Relaxed structures from a DFT study of the C49 ZrSi2(001) / 2.4 O atoms per nm² / C49 ZrSi2(001) junction

They can include metastable forms and reference structures, such as a clean host or a free molecule. Learned potentials proposed many of the starting structures, and made any amorphous part.

One of the parted halves (1 O, 42 Si and 21 Zr atoms), relaxed in r2SCAN with the first 27 atoms held:
64
Lattice="9.2654 0 0 2.6603 8.8753 0 0 0 38" pbc="T T F"
Si 5.342 1.677 6.5
Zr 2.526 1.88 6.5
Si 8.811 1.96 6.5
Si 3.141 4.636 6.5
Zr 9.59 4.838 6.5
Si 6.609 4.919 6.5
Si 10.204 7.594 6.5
Zr 7.388 7.797 6.5
Si 4.408 7.877 6.5
Zr 0 0 8.333
Si 6.449 0.202 8.333
Si 10.044 2.878 8.333
Zr 7.064 2.958 8.333
Si 4.247 3.161 8.333
Si 7.842 5.836 8.333
Zr 4.862 5.917 8.333
Si 2.045 6.119 8.333
Si 5.64 8.795 8.333
Si 5.342 1.677 10.166
Zr 2.526 1.88 10.166
Si 8.811 1.96 10.166
Si 3.141 4.636 10.166
Zr 9.59 4.838 10.166
Si 6.609 4.919 10.166
Si 10.204 7.594 10.166
Zr 7.388 7.797 10.166
Si 4.408 7.877 10.166
Zr 0.007 0.013 12.031
Si 6.45 0.205 12.015
Si 10.031 2.875 12.006
Zr 7.077 2.968 12.028
Si 4.25 3.162 12.015
Si 7.834 5.827 12.006
Zr 4.876 5.919 12.032
Si 2.045 6.119 12.012
Si 5.628 8.787 12.004
Si 5.35 1.683 13.846
Zr 2.514 1.88 13.816
Si 3.143 4.643 13.837
Zr 9.582 4.833 13.845
Si 10.211 7.595 13.837
Zr 7.384 7.786 13.816
Si 8.821 1.978 13.879
Si 6.629 4.922 13.879
Si 4.392 7.865 13.875
Si 5.635 8.79 15.623
Si 10.083 2.873 15.702
Si 7.847 5.875 15.701
Si 2.035 6.112 15.73
Zr 0.01 0.035 15.755
Si 6.435 0.198 15.765
Zr 7.12 3.001 15.768
Si 4.239 3.149 15.765
Zr 4.896 5.918 15.753
Si 5.351 1.683 17.397
Si 3.068 4.588 17.412
Si 10.138 7.539 17.411
Zr 2.544 1.735 17.488
Zr 9.568 4.825 17.455
Zr 7.252 7.858 17.489
Si 4.399 7.87 17.57
Si 9.048 2.106 17.668
Si 6.814 5.105 17.668
O 5.46 8.661 18.617

One of the parted halves (1 O, 42 Si and 21 Zr atoms), relaxed in r2SCAN with the first 27 atoms held:
64
Lattice="9.2654 0 0 2.6603 8.8753 0 0 0 38" pbc="T T F"
Zr 0.065 0.015 26.813
Si 6.514 0.218 26.813
Si 10.109 2.893 26.813
Zr 7.129 2.973 26.813
Si 4.313 3.176 26.813
Zr 4.927 5.932 26.813
Si 7.908 5.851 26.813
Si 2.111 6.134 26.813
Si 5.706 8.81 26.813
Si 5.408 1.692 28.647
Zr 2.591 1.895 28.647
Si 8.877 1.976 28.647
Si 3.206 4.651 28.647
Si 6.675 4.934 28.647
Zr 9.655 4.853 28.647
Si 10.27 7.609 28.647
Zr 7.453 7.812 28.647
Si 4.473 7.892 28.647
Zr 0.065 0.015 30.48
Si 6.514 0.218 30.48
Si 10.109 2.893 30.48
Zr 7.129 2.973 30.48
Si 4.313 3.176 30.48
Zr 4.927 5.932 30.48
Si 7.908 5.851 30.48
Si 2.111 6.134 30.48
Si 5.706 8.81 30.48
O 5.142 3.795 18.459
Si 9.847 2.752 19.306
Si 5.499 8.597 19.306
Si 7.796 5.768 19.355
Zr 0.084 0.027 19.518
Zr 7.067 3.062 19.484
Zr 4.995 5.843 19.484
Si 6.564 0.237 19.569
Si 4.215 3.101 19.65
Si 2.141 6.178 19.569
Si 5.439 1.692 21.239
Zr 2.512 1.835 21.193
Si 3.215 4.679 21.238
Zr 9.624 4.822 21.243
Si 10.274 7.612 21.235
Zr 7.417 7.79 21.245
Si 8.833 1.977 21.273
Si 6.714 4.963 21.302
Si 4.463 7.851 21.273
Zr 0.071 0.018 23.135
Si 10.096 2.875 23.097
Si 4.3 3.168 23.107
Si 7.926 5.866 23.118
Si 2.1 6.134 23.149
Si 5.686 8.804 23.098
Si 6.51 0.207 23.15
Zr 7.139 2.98 23.152
Zr 4.938 5.938 23.152
Zr 2.581 1.887 24.945
Si 5.407 1.69 24.962
Si 8.886 1.978 24.97
Si 3.205 4.651 24.963
Zr 9.647 4.841 24.958
Si 6.69 4.943 24.969
Si 10.27 7.609 24.967
Zr 7.439 7.808 24.958
Si 4.481 7.898 24.97

One of the parted halves (42 Si and 21 Zr atoms), relaxed in r2SCAN with the first 27 atoms held:
63
Lattice="9.2654 0 0 2.6603 8.8753 0 0 0 38" pbc="T T F"
Si 5.342 1.677 6.5
Zr 2.526 1.88 6.5
Si 8.811 1.96 6.5
Si 3.141 4.636 6.5
Zr 9.59 4.838 6.5
Si 6.609 4.919 6.5
Si 10.204 7.594 6.5
Zr 7.388 7.797 6.5
Si 4.408 7.877 6.5
Zr 0 0 8.333
Si 6.449 0.202 8.333
Si 10.044 2.878 8.333
Zr 7.064 2.958 8.333
Si 4.247 3.161 8.333
Si 7.842 5.836 8.333
Zr 4.862 5.917 8.333
Si 2.045 6.119 8.333
Si 5.64 8.795 8.333
Si 5.342 1.677 10.166
Zr 2.526 1.88 10.166
Si 8.811 1.96 10.166
Si 3.141 4.636 10.166
Zr 9.59 4.838 10.166
Si 6.609 4.919 10.166
Si 10.204 7.594 10.166
Zr 7.388 7.797 10.166
Si 4.408 7.877 10.166
Zr 0.012 0.008 12.026
Si 6.45 0.203 12.016
Si 10.03 2.869 12.01
Zr 7.076 2.967 12.026
Si 4.248 3.161 12.017
Si 7.828 5.828 12.01
Zr 4.874 5.925 12.026
Si 2.046 6.12 12.017
Si 5.627 8.786 12.009
Si 5.353 1.685 13.848
Zr 2.519 1.875 13.835
Si 3.151 4.643 13.848
Zr 9.583 4.834 13.835
Si 10.215 7.601 13.848
Zr 7.381 7.792 13.835
Si 8.81 1.959 13.875
Si 6.608 4.917 13.876
Si 4.407 7.875 13.876
Si 10.048 2.88 15.679
Si 7.846 5.838 15.68
Si 5.645 8.797 15.679
Zr 0.039 0.03 15.759
Si 6.451 0.203 15.751
Zr 7.103 2.988 15.759
Si 4.25 3.162 15.75
Zr 4.901 5.946 15.759
Si 2.048 6.12 15.751
Si 5.297 1.642 17.405
Zr 2.503 1.864 17.443
Si 3.095 4.6 17.405
Zr 9.566 4.823 17.443
Si 10.159 7.558 17.405
Zr 7.365 7.781 17.444
Si 9.015 2.112 17.648
Si 6.813 5.071 17.649
Si 4.611 8.029 17.648

One of the parted halves (2 O, 42 Si and 21 Zr atoms), relaxed in r2SCAN with the first 27 atoms held:
65
Lattice="9.2654 0 0 2.6603 8.8753 0 0 0 38" pbc="T T F"
Zr 0.065 0.015 26.813
Si 6.514 0.218 26.813
Si 10.109 2.893 26.813
Zr 7.129 2.973 26.813
Si 4.313 3.176 26.813
Zr 4.927 5.932 26.813
Si 7.908 5.851 26.813
Si 2.111 6.134 26.813
Si 5.706 8.81 26.813
Si 5.408 1.692 28.647
Zr 2.591 1.895 28.647
Si 8.877 1.976 28.647
Si 3.206 4.651 28.647
Si 6.675 4.934 28.647
Zr 9.655 4.853 28.647
Si 10.27 7.609 28.647
Zr 7.453 7.812 28.647
Si 4.473 7.892 28.647
Zr 0.065 0.015 30.48
Si 6.514 0.218 30.48
Si 10.109 2.893 30.48
Zr 7.129 2.973 30.48
Si 4.313 3.176 30.48
Zr 4.927 5.932 30.48
Si 7.908 5.851 30.48
Si 2.111 6.134 30.48
Si 5.706 8.81 30.48
O 7.562 1.178 18.473
O 5.24 3.64 18.528
Si 2.183 5.075 19.227
Zr 7.157 2.896 19.348
Si 10.117 2.979 19.281
Si 7.764 5.74 19.271
Si 9.839 6.879 19.277
Si 5.334 8.542 19.255
Zr 9.082 0.274 19.381
Zr 4.971 5.752 19.505
Si 4.129 3.078 19.623
Si 8.993 2.124 21.249
Si 4.399 7.842 21.237
Si 5.418 1.677 21.285
Zr 2.555 1.782 21.261
Si 6.758 4.96 21.287
Zr 7.377 7.781 21.255
Si 3.257 4.647 21.382
Zr 9.643 4.853 21.351
Si 10.25 7.66 21.458
Zr 0.076 0.04 23.125
Si 6.481 0.243 23.1
Si 0.895 2.895 23.144
Zr 7.161 2.991 23.147
Si 4.34 3.107 23.093
Zr 4.93 5.937 23.138
Si 7.908 5.903 23.131
Si 2.106 6.153 23.146
Si 5.659 8.758 23.099
Si 5.412 1.707 24.99
Zr 2.598 1.873 24.96
Si 8.892 1.989 24.971
Si 3.211 4.638 25.003
Si 6.688 4.936 24.97
Zr 9.645 4.851 24.96
Si 10.269 7.619 24.984
Zr 7.436 7.819 24.957
Si 4.467 7.889 24.972

One of the parted halves (2 O, 42 Si and 21 Zr atoms), relaxed in r2SCAN with the first 27 atoms held:
65
Lattice="9.2654 0 0 2.6603 8.8753 0 0 0 38" pbc="T T F"
Si 5.342 1.677 6.5
Zr 2.526 1.88 6.5
Si 8.811 1.96 6.5
Si 3.141 4.636 6.5
Zr 9.59 4.838 6.5
Si 6.609 4.919 6.5
Si 10.204 7.594 6.5
Zr 7.388 7.797 6.5
Si 4.408 7.877 6.5
Zr 0 0 8.333
Si 6.449 0.202 8.333
Si 10.044 2.878 8.333
Zr 7.064 2.958 8.333
Si 4.247 3.161 8.333
Si 7.842 5.836 8.333
Zr 4.862 5.917 8.333
Si 2.045 6.119 8.333
Si 5.64 8.795 8.333
Si 5.342 1.677 10.166
Zr 2.526 1.88 10.166
Si 8.811 1.96 10.166
Si 3.141 4.636 10.166
Zr 9.59 4.838 10.166
Si 6.609 4.919 10.166
Si 10.204 7.594 10.166
Zr 7.388 7.797 10.166
Si 4.408 7.877 10.166
Zr 0.011 0.008 12.016
Si 6.45 0.202 12.011
Si 10.032 2.874 12.011
Zr 7.071 2.971 12.032
Si 4.249 3.163 12.018
Si 7.839 5.836 12.01
Zr 4.877 5.92 12.032
Si 2.045 6.121 12.012
Si 5.632 8.787 12.01
Zr 2.515 1.873 13.82
Zr 9.582 4.835 13.838
Si 10.211 7.598 13.816
Zr 7.381 7.792 13.838
Si 5.357 1.678 13.852
Si 8.805 1.964 13.866
Si 3.146 4.648 13.853
Si 6.647 4.947 13.89
Si 4.408 7.87 13.866
Zr 0.021 0.017 15.712
Si 6.436 0.168 15.737
Si 10.041 2.842 15.696
Si 4.22 3.142 15.717
Si 7.899 5.879 15.743
Si 2.008 6.119 15.738
Si 5.605 8.803 15.695
Zr 7.134 3.023 15.765
Zr 4.942 5.969 15.765
Si 5.459 1.753 17.328
Si 3.247 4.727 17.329
Si 10.161 7.562 17.416
Zr 2.545 1.896 17.535
Zr 9.668 4.745 17.512
Zr 7.32 7.901 17.511
Si 8.991 2.035 17.641
Si 4.529 8.031 17.64
Si 6.882 5.124 17.705
O 4.501 1.124 18.518
O 2.37 3.988 18.518

One of the parted halves (42 Si and 21 Zr atoms), relaxed in r2SCAN with the first 27 atoms held:
63
Lattice="9.2654 0 0 2.6603 8.8753 0 0 0 38" pbc="T T F"
Zr 0.065 0.015 26.813
Si 6.514 0.218 26.813
Si 10.109 2.893 26.813
Zr 7.129 2.973 26.813
Si 4.313 3.176 26.813
Zr 4.927 5.932 26.813
Si 7.908 5.851 26.813
Si 2.111 6.134 26.813
Si 5.706 8.81 26.813
Si 5.408 1.692 28.647
Zr 2.591 1.895 28.647
Si 8.877 1.976 28.647
Si 3.206 4.651 28.647
Si 6.675 4.934 28.647
Zr 9.655 4.853 28.647
Si 10.27 7.609 28.647
Zr 7.453 7.812 28.647
Si 4.473 7.892 28.647
Zr 0.065 0.015 30.48
Si 6.514 0.218 30.48
Si 10.109 2.893 30.48
Zr 7.129 2.973 30.48
Si 4.313 3.176 30.48
Zr 4.927 5.932 30.48
Si 7.908 5.851 30.48
Si 2.111 6.134 30.48
Si 5.706 8.81 30.48
Si 9.906 2.742 19.331
Si 7.704 5.7 19.332
Si 5.502 8.658 19.332
Zr 0.088 0.031 19.536
Zr 7.152 2.99 19.536
Zr 4.95 5.948 19.537
Si 6.56 0.254 19.577
Si 4.358 3.211 19.576
Si 2.156 6.171 19.576
Si 5.406 1.692 21.23
Zr 2.552 1.865 21.221
Si 3.204 4.65 21.229
Zr 9.615 4.824 21.221
Si 10.267 7.609 21.229
Zr 7.413 7.783 21.222
Si 8.873 1.974 21.3
Si 6.67 4.932 21.3
Si 4.468 7.89 21.3
Zr 0.072 0.02 23.144
Si 6.504 0.211 23.132
Si 10.11 2.895 23.104
Zr 7.136 2.978 23.144
Si 4.302 3.169 23.132
Zr 4.934 5.936 23.145
Si 7.908 5.853 23.104
Si 2.1 6.128 23.132
Si 5.706 8.812 23.104
Si 5.407 1.692 24.963
Zr 2.579 1.886 24.954
Si 8.891 1.984 24.97
Si 3.205 4.65 24.963
Zr 9.643 4.845 24.954
Si 6.689 4.943 24.97
Si 10.269 7.609 24.963
Zr 7.441 7.803 24.954
Si 4.487 7.901 24.97
